Relaxed structures from a DFT study of gaseous In(SiCl3)Cl2; name: dichloro(trichlorosilyl)indium

They can include metastable forms and fragments. An ion may have rearranged or come apart. Learned potentials proposed many of the starting structures.

The neutral form of In(SiCl3)Cl2 (5 Cl, 1 In and 1 Si atoms, singlet), relaxed in ωB97X-D3(BJ):
7
pbc="F F F"
In -0.541 0.452 1.172
Cl 1.469 1.12 -1.869
Si 0.448 -0.397 -0.979
Cl 1.725 -1.933 -0.617
Cl -1.019 -1.033 -2.228
Cl -2.658 1.351 1.334
Cl 0.576 0.438 3.188

The cation of In(SiCl3)Cl2 (5 Cl, 1 In and 1 Si atoms, charge +1, doublet), relaxed in ωB97X-D3(BJ):
7
pbc="F F F"
In 0.894 -0.415 -1.225
Cl 0.613 0.95 2.354
Si -0.644 0.257 0.993
Cl -1.618 1.631 -0.082
Cl -1.675 -1.364 1.471
Cl -0.258 -1.991 -2.33
Cl 2.688 0.933 -1.182

The anion of In(SiCl3)Cl2 (5 Cl, 1 In and 1 Si atoms, charge -1, doublet), relaxed in ωB97X-D3(BJ):
7
pbc="F F F"
In -0.693 1.167 1.037
Cl 2.248 0.574 -1.446
Si 0.41 -0.225 -0.873
Cl 0.81 -2.247 -0.596
Cl -0.712 -0.17 -2.628
Cl -2.788 0.055 1.531
Cl 0.725 0.846 2.975

The neutral form of In(SiCl3)Cl (4 Cl, 1 In and 1 Si atoms, doublet), relaxed in ωB97X-D3(BJ):
6
pbc="F F F"
In 0.334 -0.102 1.93
Cl 0.19 2.306 -0.992
Si -0.345 0.389 -0.535
Cl 0.488 -0.854 -1.915
Cl -2.378 0.245 -0.676
Cl 1.711 -1.984 2.187

The cation of In(SiCl3)Cl (4 Cl, 1 In and 1 Si atoms, charge +1, singlet), relaxed in ωB97X-D3(BJ):
6
pbc="F F F"
In 0.67 -0.692 1.25
Cl 0.233 2.31 -0.703
Si -0.41 0.423 -0.77
Cl 0.267 -0.608 -2.337
Cl -2.371 0.227 -0.462
Cl 1.612 -1.66 3.022

The anion of In(SiCl3)Cl (4 Cl, 1 In and 1 Si atoms, charge -1, singlet), relaxed in ωB97X-D3(BJ):
6
pbc="F F F"
In 0.32 -0.089 2.298
Cl 0.207 2.297 -0.961
Si -0.278 0.298 -0.415
Cl 0.341 -0.759 -2.13
Cl -2.391 0.31 -0.673
Cl 1.802 -2.056 1.881
